Relaxed structures: P42/nmc ZrO2(001) on P42/mnm SnO2(100)

6 cells of ZrO2(001) on 5 of SnO2(100), with [120] along [012]; the film is strained by −0.4% and −1.5% in the plane and +0.6% along its normal. The learned potential PET-MAD placed the film on the substrate, for up to three pairs of terminations. DFT then relaxed up to 6 Å on each side of the interface, with the rest of the substrate held and the rest of the film rigid, and the same atoms of each slab alone.

The interface (164 O, 40 Sn and 42 Zr atoms), relaxed in r2SCAN+rVV10:
246
Lattice="-6.4097 4.7519 0 -3.2048 -9.5039 0 0 0 50.4" pbc="T T F"
O -3.206 -7.779 6.62
O -6.411 -3.027 6.62
O -3.206 -3.027 6.62
O -6.41 1.725 6.62
O -3.206 1.725 6.62
Sn -4.808 -7.183 7.655
Sn -8.013 -2.431 7.655
Sn -4.808 -2.431 7.655
Sn -1.603 -2.431 7.655
Sn -4.808 2.321 7.655
O -6.41 -6.079 8.514
O -3.205 -6.079 8.514
O -6.41 -1.327 8.514
O -3.205 -1.327 8.514
O -6.41 3.425 8.514
O -8.013 -3.779 9.172
O -4.809 -3.779 9.172
O -1.604 -3.779 9.172
O -4.809 0.973 9.172
O -1.604 0.973 9.172
Sn -3.206 -9.499 10.056
Sn -6.411 -4.747 10.056
Sn -3.206 -4.747 10.056
Sn -6.411 0.005 10.056
Sn -3.206 0.005 10.056
O -8.013 -5.681 10.964
O -4.809 -5.681 10.964
O -8.013 -0.93 10.964
O -4.809 -0.93 10.964
O -1.604 -0.93 10.964
O -3.205 -8.053 11.516
O -6.41 -3.301 11.516
O -3.205 -3.301 11.516
O -6.41 1.451 11.516
O -3.205 1.451 11.516
Sn -4.807 -7.128 12.428
Sn -8.012 -2.376 12.428
Sn -4.807 -2.376 12.428
Sn -1.602 -2.376 12.428
Sn -4.807 2.376 12.428
O -6.41 -6.204 13.352
O -3.205 -6.204 13.352
O -6.41 -1.452 13.352
O -3.205 -1.452 13.352
O -6.41 3.3 13.352
O -8.012 -3.828 13.881
O -4.807 -3.828 13.881
O -1.602 -3.828 13.881
O -4.807 0.923 13.881
O -1.602 0.924 13.881
Sn -6.41 -4.752 14.804
Sn -3.205 -4.752 14.804
Sn -6.41 0 14.804
Sn -3.205 0 14.804
Sn 0 0 14.804
O -8.012 -5.676 15.728
O -4.807 -5.676 15.728
O -8.012 -0.924 15.728
O -4.807 -0.923 15.728
O -1.602 -0.923 15.728
O -3.205 -8.052 16.257
O -6.41 -3.299 16.257
O -3.205 -3.3 16.257
O -6.41 1.452 16.257
O -3.205 1.452 16.257
Sn -4.807 -7.128 17.18
Sn -8.012 -2.376 17.18
Sn -4.807 -2.376 17.18
Sn -1.602 -2.376 17.18
Sn -4.807 2.376 17.18
O -6.41 -6.204 18.104
O -3.205 -6.204 18.104
O -6.41 -1.452 18.104
O -3.205 -1.452 18.104
O -6.41 3.3 18.104
O -8.012 -3.828 18.633
O -4.807 -3.828 18.633
O -1.602 -3.828 18.633
O -4.807 0.923 18.633
O -1.602 0.924 18.633
Sn -6.41 -4.752 19.556
Sn -3.205 -4.752 19.556
Sn -6.41 0 19.556
Sn -3.205 0 19.556
Sn 0 0 19.556
O -8.014 -5.674 20.449
O -4.802 -5.657 20.484
O -8.024 -0.906 20.501
O -4.801 -0.935 20.475
O -1.601 -0.93 20.476
O -3.181 -8.012 21.008
O -6.425 -3.31 21.031
O -3.229 -3.316 21.014
O -6.43 1.425 21.007
O -3.172 1.479 20.963
Sn -4.795 2.368 21.837
Sn -4.78 -7.102 21.916
Sn -1.646 -2.406 21.922
Sn -4.818 -2.416 21.97
Sn -7.999 -2.323 21.982
O -6.409 -6.23 22.82
O -6.358 -1.379 22.814
O -3.227 -1.432 22.841
O -6.419 3.246 22.762
O -3.223 -6.214 22.98
O -8.051 -3.85 23.337
O -1.587 0.877 23.29
O -4.729 1.012 23.327
O -4.832 -3.842 23.486
O -1.655 -3.74 23.478
Sn -0.047 -0.109 24.179
Sn -6.315 0.177 24.229
Sn -6.52 -4.813 24.262
Sn -3.14 0.04 24.265
Sn -3.176 -4.838 24.549
O -7.679 -0.937 25.081
O -8.172 -5.804 25.19
O -1.653 -1.082 25.237
O -5.031 -5.507 25.439
O -4.682 -0.52 25.409
O -3.33 -8.462 25.809
O -2.887 1.479 25.81
O -3.505 -3.262 25.967
O -6.916 -3.772 26.052
O -6.445 1.146 26.158
O -2.965 -5.806 26.568
Zr -4.468 -7.108 26.858
Zr -2.232 -2.008 26.987
Zr -4.469 1.034 27.019
Zr -8.447 -4.774 27.088
Zr -5.204 -3.711 27.117
Zr -7.472 -0.572 27.142
O -6.063 -1.905 27.767
O -3.341 -0.601 27.88
O -4.714 2.913 27.864
O -4.874 -5.414 28.222
O -1.68 -3.595 28.186
O -3.228 -8.221 28.285
O -0.818 -1.213 28.477
O -2.598 1.754 28.532
O -7.129 -4.267 28.658
O -4.043 -2.96 28.699
O -5.621 0.421 28.693
O -2.036 -5.928 28.91
Zr -6.503 -6.091 29.62
Zr -4.946 -1.33 29.61
Zr -1.73 0.264 29.621
Zr -3.3 -4.553 29.726
Zr -6.641 1.882 29.709
Zr -8.218 -2.94 29.832
O -3.326 -0.534 30.637
O -4.968 2.695 30.622
O -6.498 -2.116 30.693
O -3.414 -8.494 30.815
O -4.943 -5.289 30.761
O -1.74 -3.719 30.794
O -0.954 -1.355 31.209
O -2.584 1.872 31.202
O -2.552 -6.133 31.306
O -7.381 -4.471 31.262
O -4.136 -2.918 31.27
O -5.756 0.282 31.263
Zr -4.16 -6.875 32.292
Zr -5.762 -3.708 32.292
Zr -2.557 -2.124 32.292
Zr -7.364 -0.54 32.292
Zr -4.16 1.044 32.292
Zr -5.762 4.212 32.292
O -3.358 -8.459 33.346
O -4.96 -5.291 33.346
O -1.755 -3.707 33.346
O -6.562 -2.123 33.346
O -3.358 -0.539 33.346
O -4.96 2.629 33.346
O -2.556 -6.083 33.861
O -7.363 -4.499 33.861
O -4.158 -2.915 33.861
O -0.953 -1.331 33.861
O -5.761 0.253 33.861
O -2.556 1.837 33.861
Zr -6.563 -6.084 34.913
Zr -3.358 -4.5 34.913
Zr -8.166 -2.916 34.913
Zr -4.961 -1.331 34.913
Zr -1.756 0.252 34.913
Zr -6.563 1.836 34.913
O -3.358 -8.46 35.958
O -4.96 -5.292 35.958
O -1.755 -3.708 35.958
O -6.563 -2.124 35.958
O -3.358 -0.54 35.958
O -4.96 2.628 35.958
O -2.557 -6.083 36.478
O -7.364 -4.5 36.478
O -4.16 -2.916 36.478
O -0.955 -1.332 36.478
O -5.762 0.252 36.478
O -2.557 1.836 36.478
Zr -4.16 -6.875 37.522
Zr -5.762 -3.708 37.522
Zr -2.557 -2.124 37.522
Zr -7.364 -0.54 37.522
Zr -4.16 1.044 37.522
Zr -5.762 4.212 37.522
O -3.354 -8.458 38.547
O -4.957 -5.29 38.547
O -1.752 -3.706 38.547
O -6.559 -2.122 38.547
O -3.354 -0.538 38.547
O -4.957 2.63 38.547
O -2.556 -6.084 39.138
O -7.363 -4.5 39.138
O -4.158 -2.916 39.138
O -0.953 -1.332 39.138
O -5.761 0.252 39.138
O -2.556 1.836 39.138
Zr -6.574 -6.088 40.159
Zr -3.37 -4.504 40.159
Zr -8.177 -2.92 40.159
Zr -4.972 -1.336 40.159
Zr -1.767 0.248 40.159
Zr -6.574 1.832 40.159
O -3.364 -8.47 41.138
O -4.966 -5.302 41.138
O -1.762 -3.718 41.138
O -6.569 -2.134 41.138
O -3.364 -0.55 41.138
O -4.966 2.618 41.138
O -2.562 -6.096 41.856
O -7.369 -4.512 41.856
O -4.164 -2.928 41.856
O -0.959 -1.344 41.856
O -5.767 0.24 41.856
O -2.562 1.824 41.856
Zr -4.164 -6.888 42.804
Zr -5.767 -3.72 42.804
Zr -2.562 -2.136 42.804
Zr -7.369 -0.552 42.804
Zr -4.164 1.032 42.804
Zr -5.767 4.2 42.804
O -3.362 -8.47 43.771
O -4.965 -5.302 43.771
O -1.76 -3.718 43.771
O -6.567 -2.134 43.771
O -3.362 -0.55 43.771
O -4.965 2.618 43.771

The strained slab of P42/nmc ZrO2(001) alone (84 O and 42 Zr atoms), relaxed in r2SCAN+rVV10:
126
Lattice="-6.4097 4.7519 0 -3.2048 -9.5039 0 0 0 32" pbc="T T F"
O -3.09 -6.335 7.128
O -7.362 -4.459 7.144
O -4.158 -2.876 7.144
O -0.952 -1.295 7.145
O -6.294 0.001 7.128
O -3.091 1.589 7.128
Zr -4.72 -7.133 8.06
Zr -8.931 -5.242 8.083
Zr -5.726 -3.657 8.084
Zr -2.522 -2.074 8.084
Zr -7.925 -0.799 8.059
Zr -4.72 0.787 8.059
O -3.645 -8.577 9.015
O -5.248 -5.407 8.999
O -2.045 -3.826 8.998
O -6.846 -2.238 9.018
O -3.643 -0.654 9.015
O -5.249 2.513 9
O -2.72 -6.145 9.814
O -7.676 -4.632 9.826
O -4.469 -3.047 9.825
O -1.268 -1.466 9.827
O -5.924 0.193 9.815
O -2.719 1.777 9.815
Zr -6.572 -6.06 10.784
Zr -3.367 -4.477 10.783
Zr -8.17 -2.9 10.79
Zr -4.966 -1.316 10.788
Zr -1.761 0.267 10.788
Zr -6.572 1.859 10.784
O -3.382 -8.448 11.794
O -4.982 -5.283 11.788
O -1.778 -3.7 11.787
O -6.586 -2.111 11.795
O -3.382 -0.527 11.794
O -4.982 2.638 11.788
O -2.568 -6.067 12.384
O -7.368 -4.481 12.38
O -4.163 -2.897 12.38
O -0.959 -1.314 12.381
O -5.774 0.271 12.384
O -2.568 1.854 12.384
Zr -4.168 -6.854 13.402
Zr -5.77 -3.686 13.402
Zr -2.566 -2.102 13.402
Zr -7.373 -0.518 13.402
Zr -4.168 1.066 13.402
Zr -5.77 4.234 13.402
O -3.366 -8.438 14.456
O -4.968 -5.27 14.456
O -1.764 -3.686 14.456
O -6.571 -2.102 14.456
O -3.366 -0.518 14.456
O -4.968 2.65 14.456
O -2.564 -6.062 14.971
O -7.371 -4.478 14.971
O -4.167 -2.894 14.971
O -0.962 -1.31 14.971
O -5.769 0.274 14.971
O -2.564 1.858 14.971
Zr -6.572 -6.062 16.023
Zr -3.367 -4.478 16.023
Zr -8.174 -2.894 16.023
Zr -4.969 -1.31 16.023
Zr -1.764 0.274 16.023
Zr -6.572 1.858 16.023
O -3.366 -8.438 17.068
O -4.969 -5.27 17.068
O -1.764 -3.686 17.068
O -6.571 -2.102 17.068
O -3.366 -0.518 17.068
O -4.969 2.65 17.068
O -2.566 -6.062 17.588
O -7.373 -4.478 17.588
O -4.168 -2.894 17.588
O -0.963 -1.31 17.588
O -5.77 0.274 17.588
O -2.566 1.858 17.588
Zr -4.168 -6.854 18.632
Zr -5.77 -3.686 18.632
Zr -2.566 -2.102 18.632
Zr -7.373 -0.518 18.632
Zr -4.168 1.066 18.632
Zr -5.77 4.234 18.632
O -3.363 -8.436 19.657
O -4.965 -5.268 19.657
O -1.761 -3.684 19.657
O -6.568 -2.1 19.657
O -3.363 -0.516 19.657
O -4.965 2.652 19.657
O -2.564 -6.062 20.248
O -7.372 -4.478 20.248
O -4.167 -2.894 20.248
O -0.962 -1.31 20.248
O -5.769 0.274 20.248
O -2.564 1.858 20.248
Zr -6.583 -6.066 21.269
Zr -3.378 -4.482 21.269
Zr -8.185 -2.898 21.269
Zr -4.98 -1.314 21.269
Zr -1.776 0.27 21.269
Zr -6.583 1.854 21.269
O -3.373 -8.448 22.248
O -4.975 -5.281 22.248
O -1.77 -3.697 22.248
O -6.577 -2.113 22.248
O -3.373 -0.529 22.248
O -4.975 2.639 22.248
O -2.57 -6.074 22.965
O -7.377 -4.49 22.965
O -4.173 -2.906 22.965
O -0.968 -1.322 22.965
O -5.775 0.262 22.965
O -2.57 1.846 22.965
Zr -4.173 -6.866 23.914
Zr -5.775 -3.698 23.914
Zr -2.57 -2.114 23.914
Zr -7.378 -0.53 23.914
Zr -4.173 1.054 23.914
Zr -5.775 4.222 23.914
O -3.371 -8.448 24.881
O -4.973 -5.28 24.881
O -1.768 -3.696 24.881
O -6.576 -2.112 24.881
O -3.371 -0.528 24.881
O -4.973 2.64 24.881
